Relaxed structures from a DFT study of an O vacancy in amorphous In-Ga oxide (In:Ga = 1:1)

They can include metastable forms and reference structures, such as a clean host or a free molecule. Learned potentials proposed many of the starting structures, and made any amorphous part.

A periodic cell (Ga36In36O107, charge +2), relaxed in r2SCAN:
179
Lattice="13.3057 0 0 0 13.3057 0 0 0 13.3057" pbc="T T T"
In 8.734 6.239 0.087
O 13.139 8.604 0.053
O 11.467 10.837 0.107
In 10.949 12.948 0.052
O 2.624 6.727 0.153
O 10.266 7.735 0.432
In 0.809 1.283 0.487
O 5.257 2.561 0.549
In 3.212 8.649 0.622
O 8.028 4.219 0.684
Ga 12.197 3.845 0.94
O 6.188 10.556 0.896
Ga 9.213 2.817 1.014
O 6.797 6.492 1.083
In 6.304 8.489 1.071
O 12.913 5.528 1.153
Ga 7.82 0.028 1.332
Ga 2.271 11.758 1.251
Ga 3.581 2.897 1.399
O 12.23 0.397 1.53
O 9.408 12.473 1.482
In 1.6 5.672 1.616
In 12.452 9.763 1.681
O 0.231 2.895 1.801
O 8.021 1.752 1.904
O 10.671 3.517 1.893
O 9.276 9.599 1.891
O 0.7 11.091 2.061
O 4.39 8.558 2.342
O 2.977 4.347 2.376
O 1.376 0.412 2.482
O 9.284 6.203 2.488
Ga 9.871 7.952 2.572
O 3.522 11.941 2.614
O 6.53 13.026 2.617
O 3.964 1.651 2.736
In 7.237 5.364 2.743
O 11.738 8.115 2.719
Ga 13.069 12.566 2.696
In 6.093 1.981 2.75
In 5.466 11.116 2.797
Ga 9.663 11.186 2.752
O 5.611 4.045 2.985
O 11.489 11.211 3.23
O 1.088 6.796 3.341
Ga 2.98 0.236 3.417
O 6.497 9.243 3.439
In 12.955 1.971 3.534
O 8.283 3.805 3.721
In 10.185 4.573 3.755
Ga 4.108 4.602 3.861
Ga 12.63 7.022 3.879
Ga 5.061 7.956 4.049
O 12.036 5.327 4.164
O 8.484 11.306 4.166
O 12.726 0.034 4.342
O 3.798 6.398 4.321
O 6.506 6.693 4.303
O 9.362 8.439 4.396
Ga 7.886 9.552 4.59
O 11.354 2.793 4.716
O 6.684 1.621 4.753
O 5.611 11.735 4.81
In 7.27 12.958 4.838
O 0.841 2.974 4.901
Ga 2.1 6.728 4.907
Ga 11.628 11.908 5.067
O 2.659 0.323 5.212
Ga 7.665 3.071 5.293
O 3.797 3.67 5.398
O 12.201 7.817 5.501
O 9.081 5.579 5.606
O 1.621 8.4 5.581
O 4.535 8.856 5.614
O 10.255 13.065 5.631
Ga 10.609 1.537 5.843
In 12.876 4.336 5.842
Ga 7.29 6.073 5.838
Ga 10.578 8.6 5.818
In 2.374 2.237 6.025
O 10.655 10.424 5.97
O 6.614 4.344 6.116
O 1.123 5.842 6.227
O 13.038 11.463 6.192
O 9.048 2.453 6.314
O 7.398 9.697 6.379
Ga 2.932 9.269 6.455
In 5.411 10.678 6.539
In 1.591 12.333 6.625
O 3.207 11.04 6.674
O 7.67 12.745 6.931
In 0.294 7.736 7.133
In 9.316 11.516 7.114
In 4.841 4.199 7.172
O 11.608 5.396 7.248
Ga 9.835 5.9 7.221
O 9.736 7.767 7.293
O 11.353 1.889 7.534
O 6.966 6.875 7.464
O 1.406 0.931 7.582
O 0.372 3.559 7.712
O 3.668 5.815 7.826
O 3.213 2.982 7.931
Ga 12.392 10.852 7.856
Ga 7.47 8.686 8.02
Ga 13.117 1.852 8.139
O 12.213 9.008 8.107
O 2.414 8.704 8.216
In 9.451 2.694 8.343
In 1.961 4.741 8.364
O 5.463 9.095 8.393
O 5.557 11.763 8.356
O 0.807 11.311 8.495
O 9.089 4.84 8.621
O 10.921 11.742 8.557
Ga 6.807 13.202 8.553
O 5.303 1.106 8.732
O 8.803 10.058 8.657
O 7.76 1.67 8.934
O 0.572 6.37 8.908
In 4.155 7.498 8.905
O 5.938 4.176 8.996
Ga 12.182 5.567 8.979
In 3.266 1.268 9.179
In 10.331 8.513 9.233
In 7.195 5.816 9.394
Ga 1.735 10.097 9.506
Ga 6.198 2.49 9.604
Ga 5.049 10.541 9.597
O 8.025 7.829 9.707
O 12.947 1.183 9.814
O 10.926 6.595 9.869
O 12.08 4.101 10.071
O 7.72 12.66 10.123
O 3.333 10.605 10.299
In 9.551 11.448 10.268
O 9.811 2.684 10.436
O 2.332 0.032 10.482
O 1.811 4.04 10.549
O 5.591 6.933 10.466
O 0.692 8.886 10.479
O 2.95 6.927 10.583
Ga 1.15 7.155 10.59
Ga 0.518 13.145 10.746
In 9.96 4.826 10.767
O 4.163 2.256 10.881
O 6.188 9.986 10.904
O 10.782 9.646 10.972
Ga 6.787 8.263 11.121
O 0.83 11.389 11.216
In 8.495 1.023 11.292
In 11.524 1.807 11.285
Ga 0.139 4.302 11.315
O 10.367 13.183 11.262
O 6.765 2.359 11.406
O 7.897 5.275 11.398
Ga 3.178 3.548 11.712
O 0.137 6.109 11.687
In 12.738 9.986 11.809
Ga 2.906 11.894 11.758
O 4.746 12.442 11.851
Ga 4.137 6.61 11.994
O 4.5 4.803 12.2
O 8.66 11.123 12.165
O 12.884 0.43 12.274
In 6.603 11.434 12.326
In 5.204 1.065 12.357
O 12.702 3.166 12.55
In 6.461 4.096 12.63
O 10.571 5.269 12.693
O 7.814 8.242 12.654
O 4.89 8.103 12.759
O 7.131 0.132 12.924
O 9.871 1.69 13.001
In 9.589 9.557 12.999
In 12.025 6.821 13.101
O 2.278 13.061 13.244
O 2.416 2.828 13.263
O 2.758 10.508 13.277

A periodic cell (Ga36In36O107, charge +2), relaxed in HSE06:
179
Lattice="13.3057 0 0 0 13.3057 0 0 0 13.3057" pbc="T T T"
O 13.088 8.599 0.031
In 8.714 6.25 0.066
O 11.456 10.825 0.098
In 10.956 12.932 0.053
O 2.621 6.744 0.162
O 10.246 7.732 0.447
In 0.818 1.239 0.508
O 5.256 2.562 0.534
O 8.016 4.233 0.643
In 3.241 8.648 0.623
O 6.171 10.539 0.91
Ga 9.206 2.842 0.989
Ga 12.224 3.816 0.965
O 12.948 5.5 1.128
O 6.837 6.519 1.118
In 6.294 8.481 1.077
Ga 7.834 0.055 1.326
Ga 2.271 11.741 1.27
Ga 3.593 2.899 1.41
O 12.253 0.338 1.501
O 9.41 12.484 1.478
In 1.62 5.705 1.625
In 12.443 9.756 1.663
O 0.21 2.824 1.82
O 8.007 1.783 1.878
O 10.66 3.549 1.864
O 9.278 9.608 1.884
O 0.697 11.056 2.069
O 4.407 8.48 2.33
O 2.973 4.353 2.379
O 1.401 0.357 2.47
O 9.287 6.205 2.518
Ga 9.863 7.956 2.562
O 3.544 11.933 2.615
O 6.552 13.042 2.613
O 3.981 1.646 2.735
O 11.733 8.117 2.707
Ga 9.663 11.191 2.745
Ga 13.075 12.539 2.693
In 6.104 1.993 2.762
In 7.236 5.378 2.76
In 5.498 11.151 2.805
O 5.607 4.051 2.996
O 11.482 11.212 3.233
O 1.076 6.82 3.331
Ga 2.998 0.227 3.418
O 6.474 9.271 3.458
In 12.966 1.959 3.575
O 8.283 3.825 3.727
In 10.185 4.578 3.741
Ga 4.1 4.601 3.874
Ga 12.616 7.025 3.872
Ga 5.06 7.958 4.057
O 12.03 5.329 4.167
O 8.479 11.318 4.154
O 12.731 0.027 4.321
O 3.782 6.393 4.337
O 6.499 6.695 4.316
O 9.35 8.464 4.385
Ga 7.875 9.57 4.594
O 6.725 1.621 4.742
O 11.352 2.786 4.695
O 5.627 11.759 4.818
O 0.833 2.968 4.933
Ga 2.086 6.757 4.897
In 7.286 12.963 4.853
Ga 11.626 11.913 5.066
O 2.653 0.334 5.206
Ga 7.674 3.087 5.3
O 3.786 3.663 5.412
O 12.182 7.83 5.482
O 9.066 5.572 5.625
O 1.616 8.414 5.607
O 4.519 8.867 5.611
O 10.274 13.077 5.642
Ga 10.61 1.551 5.841
In 12.891 4.356 5.846
Ga 7.282 6.066 5.847
Ga 10.562 8.611 5.805
In 2.371 2.23 6.043
O 10.649 10.433 5.971
O 6.589 4.341 6.11
O 1.089 5.874 6.191
O 13.034 11.488 6.195
O 9.06 2.474 6.312
O 7.369 9.686 6.378
Ga 2.929 9.281 6.474
In 5.403 10.682 6.525
In 1.591 12.338 6.623
O 3.207 11.053 6.659
O 7.7 12.735 6.929
In 0.263 7.721 7.105
In 9.347 11.529 7.138
In 4.825 4.197 7.178
O 11.612 5.393 7.242
Ga 9.839 5.903 7.226
O 9.748 7.766 7.282
O 11.361 1.91 7.525
O 6.966 6.87 7.468
O 1.384 0.929 7.56
O 0.392 3.568 7.719
O 3.648 5.782 7.875
Ga 12.41 10.849 7.852
O 3.22 2.953 7.951
Ga 7.45 8.69 8.02
Ga 13.12 1.857 8.137
O 12.225 9.005 8.093
O 2.459 8.721 8.236
In 9.473 2.697 8.338
O 5.585 11.745 8.347
In 1.966 4.706 8.442
O 5.455 9.081 8.406
O 0.827 11.289 8.47
Ga 6.832 13.191 8.546
O 9.091 4.832 8.618
O 8.814 10.054 8.648
O 10.936 11.722 8.571
O 5.326 1.083 8.784
O 7.778 1.679 8.875
O 0.577 6.369 8.9
In 4.142 7.49 8.915
O 5.947 4.167 8.98
Ga 12.183 5.579 8.97
In 3.303 1.268 9.218
In 10.335 8.524 9.211
In 7.184 5.823 9.386
Ga 1.746 10.102 9.511
Ga 6.255 2.488 9.571
Ga 5.048 10.536 9.589
O 8 7.835 9.697
O 12.936 1.181 9.808
O 10.901 6.599 9.817
O 12.075 4.124 10.066
O 7.783 12.686 10.094
O 3.337 10.63 10.303
In 9.56 11.438 10.279
O 9.824 2.673 10.429
O 2.334 0.024 10.471
O 5.578 6.934 10.463
O 0.701 8.896 10.478
O 1.798 4.048 10.593
O 2.937 6.925 10.592
Ga 1.139 7.164 10.583
In 9.948 4.832 10.739
Ga 0.521 13.158 10.751
O 4.14 2.245 10.924
O 6.168 9.993 10.916
O 10.778 9.64 10.959
Ga 6.775 8.268 11.112
O 0.797 11.396 11.202
In 8.517 1.012 11.305
In 11.527 1.805 11.291
Ga 0.11 4.327 11.328
O 10.379 13.165 11.291
O 6.778 2.341 11.382
O 7.877 5.258 11.365
O 0.105 6.133 11.672
Ga 3.166 3.536 11.751
In 12.727 9.981 11.793
Ga 2.914 11.898 11.769
O 4.751 12.449 11.893
Ga 4.133 6.604 11.988
O 8.635 11.085 12.147
O 4.497 4.799 12.207
O 12.902 0.468 12.267
In 5.229 1.067 12.351
In 6.59 11.416 12.356
O 12.663 3.195 12.549
In 6.46 4.077 12.594
O 10.529 5.326 12.642
O 7.805 8.232 12.642
O 4.897 8.083 12.762
O 7.143 0.118 12.917
O 9.859 1.692 12.995
In 9.582 9.546 12.998
In 12.006 6.808 13.119
O 2.256 13.023 13.245
O 2.41 2.812 13.296
O 2.761 10.491 13.297

A periodic cell (Ga36In36O107, charge +2), relaxed in r2SCAN:
179
Lattice="13.3057 0 0 0 13.3057 0 0 0 13.3057" pbc="T T T"
O 2.41 2.71 0.003
In 10.996 12.916 0.037
In 8.729 6.238 0.1
O 11.562 10.843 0.096
O 2.281 5.978 0.32
O 10.236 7.712 0.331
In 0.562 1.599 0.544
O 5.266 2.646 0.535
O 8.049 4.205 0.683
Ga 11.851 4.105 0.792
O 5.967 10.474 0.846
O 6.686 6.341 0.892
In 6.062 8.372 0.927
Ga 9.183 2.792 1.045
In 2.901 7.727 1.088
O 12.609 5.718 1.24
Ga 7.876 0.031 1.333
Ga 2.217 11.094 1.326
Ga 3.599 2.837 1.441
O 9.446 12.46 1.438
O 12.076 0.658 1.524
In 12.897 9.658 1.518
O 1.788 9.319 1.598
O 0.052 3.265 1.829
In 1.216 5.104 1.851
O 9.321 9.634 1.856
O 8.028 1.735 1.956
O 10.583 3.52 1.956
O 0.528 11.427 2.035
O 1.277 0.772 2.399
O 9.242 6.267 2.405
O 4.505 7.969 2.369
Ga 9.947 7.993 2.485
O 3.443 11.876 2.482
O 4.037 1.459 2.608
O 2.892 4.086 2.581
O 11.823 8.234 2.644
O 6.554 13.008 2.561
In 7.188 5.35 2.665
Ga 9.745 11.197 2.745
Ga 12.815 12.747 2.693
In 6.094 1.936 2.779
In 5.482 11.168 2.781
O 5.591 4.003 2.983
Ga 2.842 0.195 3.243
O 11.474 11.418 3.328
O 1.089 6.629 3.385
O 6.416 9.263 3.419
In 13.039 2.131 3.565
O 8.265 3.87 3.728
In 10.164 4.646 3.764
Ga 12.643 7.093 3.826
Ga 4.099 4.497 3.93
Ga 5.131 7.835 4.095
O 8.458 11.297 4.062
O 11.99 5.434 4.213
O 6.587 6.644 4.293
O 9.371 8.436 4.311
O 12.693 0.213 4.372
O 3.818 6.248 4.508
Ga 7.881 9.547 4.477
O 6.745 1.598 4.751
O 11.42 2.912 4.774
O 5.644 11.802 4.775
In 7.372 12.952 4.829
O 0.929 3.151 4.906
Ga 2.098 6.654 4.949
O 2.521 0.315 5.061
Ga 11.592 12.017 5.156
Ga 7.693 3.065 5.281
O 3.943 3.438 5.414
O 12.192 7.922 5.449
O 1.606 8.371 5.543
O 9.136 5.599 5.617
O 4.604 8.775 5.619
O 10.151 13.155 5.569
Ga 10.551 8.674 5.742
Ga 10.661 1.581 5.812
Ga 7.333 6.017 5.833
In 12.85 4.404 5.878
O 10.582 10.48 5.878
In 2.368 2.201 6.019
O 6.66 4.309 6.163
O 9.113 2.525 6.286
O 1.112 5.866 6.315
Ga 2.966 9.257 6.313
O 7.434 9.688 6.285
O 3.264 11.03 6.431
In 5.453 10.674 6.454
O 12.877 11.803 6.466
In 1.605 12.318 6.521
O 7.676 12.754 6.923
In 0.212 7.801 7.097
In 9.306 11.511 7.113
In 4.864 4.117 7.181
Ga 9.883 5.953 7.221
O 11.676 5.573 7.307
O 9.737 7.829 7.256
O 6.994 6.852 7.447
O 11.384 1.872 7.534
O 1.45 0.92 7.612
O 0.366 3.592 7.716
O 3.725 5.773 7.748
Ga 7.566 8.67 7.91
O 3.183 3 7.963
Ga 13.143 1.885 8.146
O 2.644 8.633 8.094
O 12.262 9.138 8.209
Ga 12.525 11.056 8.243
In 9.478 2.691 8.315
In 1.958 4.811 8.325
O 1.137 11.125 8.258
O 5.592 11.769 8.288
O 5.614 9.069 8.355
Ga 6.814 13.238 8.53
O 9.151 4.862 8.612
O 8.758 10.062 8.638
O 10.82 11.804 8.559
In 4.311 7.447 8.748
O 5.268 1.101 8.827
O 7.731 1.72 8.831
O 0.593 6.485 8.909
O 5.938 4.208 9.027
Ga 12.211 5.691 9.066
In 3.196 1.3 9.226
In 10.347 8.566 9.2
Ga 2.002 9.939 9.284
In 7.27 5.794 9.37
Ga 5.237 10.505 9.518
Ga 6.222 2.51 9.592
O 8.129 7.791 9.645
O 13.046 1.375 9.886
O 10.925 6.663 9.967
O 12.067 4.163 10.076
O 7.749 12.724 10.104
O 3.493 10.588 10.189
In 9.567 11.495 10.269
O 12.91 11.587 10.28
O 9.815 2.677 10.404
O 3 6.867 10.428
O 5.683 7.016 10.466
O 0.958 9.03 10.509
O 2.251 13.211 10.494
O 1.818 4.024 10.557
Ga 1.22 7.237 10.592
Ga 0.41 13.147 10.711
In 9.988 4.814 10.767
O 6.227 9.984 10.941
O 4.052 2.2 10.968
Ga 6.993 8.316 11.021
O 10.669 9.639 10.969
In 8.515 1.054 11.317
In 11.524 1.827 11.303
Ga 0.163 4.314 11.293
O 10.4 13.231 11.289
O 6.791 2.435 11.392
O 7.967 5.32 11.401
Ga 3.17 11.902 11.506
O 0.128 6.139 11.572
In 12.676 10.074 11.619
Ga 4.268 6.612 11.745
Ga 3.143 3.575 11.781
O 4.85 12.528 11.859
O 4.53 4.813 12.066
O 8.672 11.158 12.176
O 12.995 0.425 12.335
In 5.309 1.162 12.354
In 6.634 11.425 12.396
O 12.704 3.201 12.578
In 6.451 4.203 12.678
O 10.633 5.133 12.744
O 7.739 8.284 12.688
O 7.172 0.159 12.928
In 12.011 6.866 12.948
O 4.41 7.981 12.902
O 2.079 11.526 12.867
O 9.867 1.75 12.984
O 13.075 8.612 13.017
In 9.649 9.61 13.02

A periodic cell (Ga36In36O107, charge +2), relaxed in HSE06:
179
Lattice="13.3057 0 0 0 13.3057 0 0 0 13.3057" pbc="T T T"
O 2.399 2.718 0.018
In 11.012 12.891 0.045
In 8.71 6.245 0.104
O 11.557 10.83 0.083
O 10.217 7.707 0.318
O 2.281 5.984 0.365
O 5.255 2.632 0.497
In 0.563 1.595 0.554
O 8.011 4.223 0.653
Ga 11.848 4.088 0.794
In 6.063 8.387 0.944
O 5.97 10.476 0.864
Ga 9.156 2.819 1.026
O 6.739 6.414 0.973
In 2.92 7.725 1.1
O 12.616 5.692 1.224
Ga 7.872 0.041 1.328
Ga 2.213 11.1 1.333
Ga 3.608 2.83 1.436
O 9.439 12.465 1.428
O 12.09 0.623 1.505
O 1.788 9.318 1.537
In 12.907 9.637 1.49
O 0.043 3.248 1.842
O 9.335 9.638 1.847
O 7.994 1.755 1.917
O 10.555 3.533 1.938
In 1.215 5.092 1.863
O 0.518 11.397 2.047
O 1.289 0.769 2.394
O 9.263 6.268 2.425
O 4.499 8.002 2.384
Ga 9.947 7.999 2.487
O 3.44 11.87 2.499
O 4.052 1.455 2.603
O 2.893 4.071 2.581
O 11.829 8.228 2.627
O 6.563 13.008 2.564
In 7.185 5.363 2.691
Ga 9.735 11.204 2.738
Ga 12.809 12.726 2.691
In 6.096 1.939 2.794
In 5.481 11.181 2.79
O 5.59 4.001 2.984
Ga 2.85 0.199 3.246
O 11.454 11.436 3.336
O 1.07 6.613 3.397
O 6.408 9.286 3.437
In 13.081 2.115 3.585
O 8.266 3.886 3.732
In 10.164 4.652 3.751
Ga 12.63 7.089 3.826
Ga 4.094 4.493 3.931
Ga 5.13 7.85 4.103
O 8.456 11.308 4.061
O 11.972 5.438 4.232
O 6.572 6.648 4.311
O 9.37 8.463 4.307
O 12.713 0.203 4.358
O 3.8 6.244 4.5
Ga 7.876 9.562 4.487
O 6.785 1.597 4.741
O 11.451 2.903 4.761
O 5.641 11.809 4.78
In 7.362 12.944 4.835
O 0.936 3.139 4.933
Ga 2.086 6.654 4.952
O 2.525 0.324 5.064
Ga 11.601 12.022 5.159
Ga 7.705 3.075 5.288
O 3.937 3.45 5.428
O 12.183 7.932 5.438
O 9.126 5.597 5.626
O 1.602 8.361 5.575
O 4.583 8.787 5.618
O 10.188 13.168 5.598
Ga 10.545 8.684 5.742
Ga 10.678 1.597 5.812
Ga 7.329 6.016 5.842
In 12.854 4.4 5.877
O 10.582 10.488 5.889
In 2.382 2.197 6.03
O 6.644 4.309 6.154
O 9.143 2.559 6.273
O 1.098 5.866 6.314
Ga 2.955 9.261 6.333
O 7.399 9.671 6.284
In 5.441 10.673 6.444
O 3.254 11.033 6.431
O 12.893 11.791 6.455
In 1.608 12.324 6.526
O 7.698 12.736 6.908
In 0.183 7.78 7.084
In 9.339 11.532 7.131
In 4.858 4.133 7.186
Ga 9.886 5.949 7.221
O 11.677 5.562 7.305
O 9.756 7.821 7.251
O 11.392 1.889 7.534
O 7.005 6.85 7.454
O 1.449 0.924 7.606
O 0.371 3.594 7.723
O 3.714 5.762 7.792
Ga 7.547 8.679 7.914
O 3.191 2.991 7.969
Ga 13.146 1.888 8.15
O 2.668 8.65 8.115
O 12.266 9.125 8.202
Ga 12.536 11.04 8.226
In 9.488 2.691 8.306
In 1.95 4.799 8.338
O 1.137 11.116 8.251
O 5.622 11.756 8.277
O 5.603 9.056 8.372
Ga 6.836 13.24 8.507
O 9.153 4.855 8.613
O 8.771 10.06 8.62
O 10.841 11.79 8.576
O 7.716 1.742 8.715
In 4.293 7.446 8.773
O 5.276 1.08 8.859
O 0.589 6.476 8.911
O 5.95 4.207 9.017
Ga 12.204 5.689 9.063
In 3.216 1.307 9.239
In 10.339 8.563 9.187
Ga 1.994 9.944 9.296
In 7.275 5.801 9.363
Ga 6.258 2.504 9.546
Ga 5.225 10.508 9.51
O 8.111 7.802 9.639
O 13.026 1.363 9.883
O 10.904 6.657 9.939
O 12.059 4.173 10.084
O 7.825 12.775 10.057
O 3.486 10.611 10.186
In 9.576 11.492 10.272
O 12.947 11.578 10.297
O 9.818 2.656 10.391
O 2.996 6.884 10.455
O 5.677 7.016 10.465
O 0.953 9.025 10.51
O 2.256 13.221 10.483
O 1.811 4.036 10.579
Ga 1.21 7.233 10.592
Ga 0.417 13.153 10.716
In 9.982 4.805 10.764
O 6.213 9.995 10.937
O 4.032 2.191 10.989
Ga 6.98 8.327 11.014
O 10.659 9.637 10.951
In 8.537 1.037 11.348
In 11.523 1.816 11.309
Ga 0.15 4.322 11.301
O 10.412 13.215 11.329
O 6.801 2.401 11.353
O 7.956 5.304 11.383
Ga 3.176 11.921 11.506
O 0.112 6.146 11.575
In 12.652 10.058 11.598
Ga 4.279 6.607 11.748
Ga 3.139 3.571 11.796
O 4.864 12.524 11.857
O 4.537 4.808 12.073
O 8.649 11.125 12.149
O 13.01 0.45 12.331
In 5.317 1.15 12.329
In 6.623 11.403 12.416
O 12.688 3.204 12.579
In 6.457 4.15 12.618
O 10.612 5.141 12.732
O 7.725 8.286 12.673
O 7.173 0.139 12.918
O 4.427 7.955 12.924
O 2.116 11.586 12.893
O 9.845 1.774 12.974
In 11.994 6.85 12.962
O 13.03 8.604 12.996
In 9.641 9.602 13.013

A periodic cell (Ga36In36O107, charge +2), relaxed in r2SCAN:
179
Lattice="13.3057 0 0 0 13.3057 0 0 0 13.3057" pbc="T T T"
In 11.038 13.005 0.026
O 2.378 2.618 0.052
In 8.72 6.222 0.088
O 11.479 10.903 0.077
O 10.187 7.705 0.354
O 2.265 6.038 0.459
In 0.503 1.589 0.607
O 5.257 2.619 0.576
O 8.036 4.186 0.709
O 6.568 6.218 0.794
In 5.9 8.255 0.756
Ga 11.846 4.115 0.862
O 5.918 10.348 0.867
Ga 9.191 2.813 1.146
Ga 7.862 13.303 1.156
O 12.682 5.694 1.302
Ga 2.156 11.061 1.318
O 9.439 12.464 1.337
Ga 3.587 2.791 1.458
In 2.726 7.794 1.465
O 12.033 0.687 1.587
In 12.756 9.766 1.605
O 9.304 9.628 1.841
O 0.431 11.564 1.808
O 8.029 1.653 1.904
O 1.634 9.385 1.905
O 0.026 3.229 1.957
O 10.579 3.568 2.034
In 1.207 5 1.995
O 6.32 12.99 2.06
O 1.231 0.761 2.444
O 9.189 6.276 2.397
O 4.527 7.941 2.428
O 3.436 11.822 2.415
Ga 9.906 7.991 2.504
O 3.977 1.44 2.644
O 2.968 4.096 2.584
In 7.182 5.251 2.601
O 11.798 8.198 2.612
In 6.055 1.787 2.69
Ga 9.73 11.218 2.65
Ga 12.769 12.749 2.736
In 5.526 11.185 2.8
O 5.644 3.875 3.06
Ga 2.813 0.119 3.176
O 1.202 6.695 3.34
O 11.436 11.375 3.331
O 6.357 9.334 3.612
In 13.087 2.065 3.717
O 8.326 3.855 3.721
In 10.194 4.726 3.814
Ga 12.72 7.169 3.832
O 8.331 11.344 3.844
Ga 4.153 4.344 4.019
Ga 5.226 7.768 4.092
O 12.061 5.505 4.19
O 6.685 6.615 4.201
O 9.405 8.494 4.312
O 12.708 0.103 4.446
O 3.915 6.125 4.526
Ga 7.923 9.63 4.5
O 6.765 1.517 4.643
O 5.731 12.107 4.731
O 11.435 2.966 4.851
O 1.039 3.144 4.944
Ga 2.215 6.602 4.945
In 7.711 13.024 4.906
O 2.608 0.106 4.981
O 10.002 0.07 5.189
Ga 7.581 3.046 5.188
Ga 11.382 12.067 5.201
O 12.326 8.115 5.4
O 3.937 3.325 5.527
O 9.161 5.623 5.612
O 1.888 8.307 5.565
Ga 10.623 8.777 5.732
Ga 10.487 1.71 5.825
In 12.931 4.412 5.835
Ga 7.35 5.918 5.754
O 4.827 8.477 5.799
O 10.267 10.599 5.862
O 6.536 4.287 6.042
In 2.42 1.981 6.113
O 1.144 5.859 6.258
O 2.977 10.92 6.324
In 4.501 12.315 6.318
O 8.894 2.538 6.361
O 7.577 9.695 6.359
Ga 3.215 9.148 6.482
O 12.608 11.722 6.574
In 1.355 12.385 6.604
O 7.839 12.874 6.928
O 0.726 1.064 7.029
Ga 6.298 8.557 6.989
In 0.395 7.75 7.064
O 11.661 5.495 7.179
Ga 9.925 6.047 7.204
O 9.952 7.896 7.245
In 4.843 4.091 7.278
O 6.861 6.818 7.296
O 3.203 0.212 7.401
In 8.862 11.1 7.386
O 11.123 1.91 7.592
O 0.163 3.761 7.92
O 3.714 5.695 8.005
Ga 12.909 1.975 8.093
O 3.146 2.912 8.107
O 2.516 8.558 8.188
Ga 12.449 10.828 8.245
O 5.552 11.81 8.155
O 12.489 8.947 8.252
In 9.338 2.769 8.383
O 5.201 8.984 8.385
O 1.005 11.241 8.407
In 1.989 4.648 8.54
Ga 6.954 13.098 8.547
O 9.122 4.949 8.562
O 10.542 10.714 8.639
O 6.212 4.106 8.927
Ga 12.327 5.358 8.88
O 0.63 6.355 8.934
O 5.534 1.032 8.957
In 3.417 1.073 9.237
In 4.14 7.328 9.189
In 10.473 8.453 9.245
O 7.968 1.419 9.309
In 7.343 5.955 9.33
Ga 1.937 9.969 9.277
O 8.079 11.786 9.305
Ga 5.178 10.539 9.382
Ga 6.369 2.48 9.692
O 8.381 7.909 9.712
O 12.943 1.322 9.799
O 11.107 6.514 9.799
O 3.45 10.661 10.111
O 12.115 4.092 10.234
O 12.561 11.639 10.309
O 5.834 7.011 10.393
O 9.837 2.87 10.461
Ga 1.035 7.281 10.54
In 9.816 11.491 10.469
O 0.909 9.092 10.554
Ga 0.307 13.121 10.646
O 2.158 13.196 10.569
O 1.785 3.982 10.689
O 2.805 6.803 10.714
In 10.051 4.97 10.792
O 6.147 9.997 10.84
Ga 7.059 8.371 10.91
O 4.099 2.07 10.986
O 10.695 9.497 11.098
O 10.315 0.051 11.271
In 11.595 1.997 11.272
In 8.612 1.352 11.449
Ga 0.171 4.413 11.445
O 8.024 5.384 11.431
O 6.784 2.577 11.51
Ga 3.118 11.874 11.52
O 0.115 6.216 11.709
In 12.686 10.098 11.711
Ga 3.121 3.37 11.794
O 4.804 12.503 11.926
O 8.585 11.119 12.146
O 4.359 4.735 12.166
O 12.937 0.475 12.307
In 5.366 1.134 12.417
Ga 3.51 6.369 12.374
In 6.534 11.302 12.431
O 7.265 0.136 12.675
O 12.755 3.232 12.695
In 6.384 4.364 12.705
O 7.638 8.303 12.681
O 10.684 5.169 12.809
O 2.042 11.291 12.821
In 9.561 9.574 13.02
O 9.972 1.855 13.052
In 12.028 6.928 13.114
O 4.095 7.943 13.053
O 13.089 8.677 13.151
